Relaxed point defects in YTaPt6 (P4/mmm)

Each is one defect in a periodic cell, named by the atoms that it adds and removes. Nearby atoms may have rearranged, and its site needn't be the most stable one. Unless it was free, the lattice is the bulk crystal's, which may come from another functional.

One interstitial Se atom (Pt48SeTa8Y8), relaxed in r2SCAN with the lattice free:
65
Lattice="-8.076 -8.076 0 8.076 0 -8.2887 16.152 -16.152 -16.5775" pbc="T T T"
Ta 16.128 -20.163 -20.841
Ta 12.132 -20.175 -20.698
Ta 16.139 -16.167 -20.698
Pt 18.173 -14.133 -20.703
Pt 12.128 -22.209 -18.809
Pt 14.144 -20.179 -18.803
Pt 12.128 -18.163 -18.803
Pt 16.143 -18.179 -18.803
Pt 14.127 -16.163 -18.803
Pt 18.173 -16.164 -18.809
Pt 16.143 -14.133 -18.809
Pt 18.173 -12.102 -18.809
Pt 10.097 -22.209 -16.618
Y 12.125 -20.181 -16.618
Pt 10.097 -18.176 -16.599
Pt 14.135 -18.171 -16.604
Y 16.146 -16.161 -16.618
Y 8.116 -16.114 -16.57
Y 12.079 -16.114 -16.57
Pt 14.141 -14.133 -16.599
Y 12.079 -12.152 -16.569
Y 16.146 -12.105 -16.618
Pt 10.097 -14.133 -15.617
Pt 6.059 -20.182 -14.397
Pt 8.07 -18.171 -14.397
Pt 6.06 -16.16 -14.397
Pt 12.125 -10.095 -14.397
Pt 10.097 -16.275 -14.2
Pt 7.956 -14.133 -14.2
Pt 12.239 -14.133 -14.2
Pt 10.097 -11.991 -14.2
Ta 12.143 -8.103 -12.552
Pt 6.059 -18.171 -12.452
Pt 6.01 -14.133 -12.444
Ta 8.063 -12.099 -12.41
Pt 10.097 -10.045 -12.444
Pt 4.116 -14.133 -10.673
Pt 10.097 -8.152 -10.673
Pt 8.003 -6.057 -10.673
Pt 10.097 -3.962 -10.673
Pt 6.051 -12.103 -10.514
Pt 4.052 -10.103 -10.514
Pt 8.067 -10.087 -10.514
Pt 6.068 -8.087 -10.514
Se 2.021 -14.133 -9.535
Y 0.04 -12.152 -8.281
Pt 2.021 -10.09 -8.311
Pt 6.059 -10.095 -8.315
Y 4.049 -8.085 -8.329
Pt 6.054 -6.057 -8.311
Pt -2.016 -12.106 -6.108
Pt -0.006 -10.095 -6.108
Pt -2.017 -8.084 -6.108
Pt 2.021 -8.091 -6.147
Pt -0.013 -6.057 -6.147
Pt 4.056 -6.057 -6.147
Pt 2.021 -4.023 -6.147
Pt 4.049 -2.019 -6.108
Ta -0.024 -8.103 -4.263
Pt 2.021 -6.057 -4.331
Ta 4.067 -4.011 -4.263
Pt -2.017 -10.095 -4.164
Pt -1.967 -6.057 -4.155
Pt 2.021 -2.069 -4.155
Ta -4.02 -8.091 -4.121
